Relaxed crystal structures

NaBaVO4 (P3m1), relaxed in r2SCAN:
{"group": "P3m1", "cell": {"a": 5.771, "c": 7.44}, "sites": [["Na", "1a", 0, 0, 0], ["Ba", "1a", 0, 0, 0.4867], ["Ba", "1b", "1/3", "2/3", 0.8542], ["Na", "1c", "2/3", "1/3", 0.1792], ["V", "1b", "1/3", "2/3", 0.2854], ["V", "1c", "2/3", "1/3", 0.7052], ["O", "1b", "1/3", "2/3", 0.5144], ["O", "1c", "2/3", "1/3", 0.4785], ["O", "3d", 0.1754, 0.8246, 0.1976], ["O", "3d", 0.8267, 0.1733, 0.7884]]}

LiBaVO4 (P63), relaxed in r2SCAN:
{"group": "P6_3", "cell": {"a": 5.282, "c": 8.905}, "sites": [["Ba", "2a", 0, 0, 0.25], ["Li", "2b", "1/3", "2/3", 0.057], ["V", "2b", "1/3", "2/3", 0.4586], ["O", "2b", "1/3", "2/3", 0.2676], ["O", "6c", 0.684, 0.0328, 0.0146]]}

TlZnVO4 (P63), relaxed in r2SCAN:
{"group": "P6_3", "cell": {"a": 5.434, "c": 9.317}, "sites": [["Tl", "2a", 0, 0, 0.25], ["Zn", "2b", "1/3", "2/3", 0.088], ["V", "2b", "1/3", "2/3", 0.4786], ["O", "2b", "1/3", "2/3", 0.2962], ["O", "6c", 0.6546, 0.0289, 0.0385]]}

TlMgVO4 (P63), relaxed in r2SCAN:
{"group": "P6_3", "cell": {"a": 5.47, "c": 9.337}, "sites": [["Tl", "2a", 0, 0, 0.25], ["Mg", "2b", "1/3", "2/3", 0.0865], ["V", "2b", "1/3", "2/3", 0.4756], ["O", "2b", "1/3", "2/3", 0.2932], ["O", "6c", 0.6524, 0.0304, 0.0349]]}

TlMgVO4 (R3), relaxed in r2SCAN:
{"group": "R3", "cell": {"a": 5.512, "c": 14.599}, "sites": [["Tl", "3a", 0, 0, 0.76], ["Mg", "3a", 0, 0, 0.2597], ["V", "3a", 0, 0, 0.0104], ["O", "3a", 0, 0, 0.1269], ["O", "9b", 0.2769, 0.3096, 0.9734]]}

RbMgVO4 (R3), relaxed in r2SCAN:
{"group": "R3", "cell": {"a": 5.623, "c": 14.546}, "sites": [["Rb", "3a", 0, 0, 0.76], ["Mg", "3a", 0, 0, 0.2485], ["V", "3a", 0, 0, -0.0022], ["O", "3a", 0, 0, 0.1153], ["O", "9b", 0.2566, 0.3081, 0.9586]]}

TlCdVO4 (R3), relaxed in r2SCAN:
{"group": "R3", "cell": {"a": 5.602, "c": 15.416}, "sites": [["Tl", "3a", 0, 0, 0.746], ["Cd", "3a", 0, 0, 0.2493], ["V", "3a", 0, 0, 0.0008], ["O", "3a", 0, 0, 0.1108], ["O", "9b", 0.2956, 0.2868, 0.9662]]}

TlCdVO4 (R3), relaxed in r2SCAN:
{"group": "R3", "cell": {"a": 5.722, "c": 14.181}, "sites": [["Tl", "3a", 0, 0, 0.507], ["Cd", "3a", 0, 0, 0.2665], ["V", "3a", 0, 0, -0.0057], ["O", "3a", 0, 0, 0.1127], ["O", "9b", 0.2925, 0.275, 0.9535]]}

TlMgVO4 (R3), relaxed in r2SCAN:
{"group": "R3", "cell": {"a": 5.55, "c": 14.192}, "sites": [["Tl", "3a", 0, 0, 0.508], ["Mg", "3a", 0, 0, 0.2543], ["V", "3a", 0, 0, -0.0011], ["O", "3a", 0, 0, 0.1183], ["O", "9b", 0.2743, 0.3056, 0.9584]]}

TlCdVO4 (P63), relaxed in r2SCAN:
{"group": "P6_3", "cell": {"a": 5.662, "c": 9.431}, "sites": [["Tl", "2a", 0, 0, 0.25], ["Cd", "2b", "1/3", "2/3", 0.0823], ["V", "2b", "1/3", "2/3", 0.4915], ["O", "2b", "1/3", "2/3", 0.3127], ["O", "6c", 0.6909, 0.0589, 0.0513]]}

TlZnVO4 (R3), relaxed in r2SCAN:
{"group": "R3", "cell": {"a": 5.502, "c": 14.156}, "sites": [["Tl", "3a", 0, 0, 0.508], ["Zn", "3a", 0, 0, 0.2594], ["V", "3a", 0, 0, 0.0032], ["O", "3a", 0, 0, 0.1229], ["O", "9b", 0.2798, 0.3065, 0.9623]]}

TlMgVO4 (P1), relaxed in r2SCAN:
{"group": "P1", "cell": {"a": 5.408, "b": 5.531, "c": 9.186, "alpha": 87.4, "beta": 89.72, "gamma": 60.99}, "sites": [["Tl", "1a", 0, 0, 0], ["Tl", "1a", 0.0207, 0.9639, 0.4877], ["Mg", "1a", 0.346, 0.3116, 0.6799], ["Mg", "1a", 0.6478, 0.643, 0.177], ["V", "1a", 0.3141, 0.307, 0.2937], ["V", "1a", 0.672, 0.6522, 0.7931], ["O", "1a", 0.0067, 0.3803, 0.7838], ["O", "1a", 0.0309, 0.5789, 0.2066], ["O", "1a", 0.2487, 0.31, 0.4764], ["O", "1a", 0.3531, 0.0002, 0.2359], ["O", "1a", 0.4427, 0.6068, 0.6851], ["O", "1a", 0.5643, 0.6642, 0.9698], ["O", "1a", 0.6116, 0.3344, 0.265], ["O", "1a", 0.6663, 0.9556, 0.741]]}

TlMgVO4 (P31c), relaxed in r2SCAN:
{"group": "P31c", "cell": {"a": 5.472, "c": 9.33}, "sites": [["Tl", "2a", 0, 0, 0.25], ["Mg", "2b", "1/3", "2/3", 0.0862], ["V", "2b", "1/3", "2/3", 0.4755], ["O", "2b", "1/3", "2/3", 0.2931], ["O", "6c", 0.6523, 0.0304, 0.0347]]}
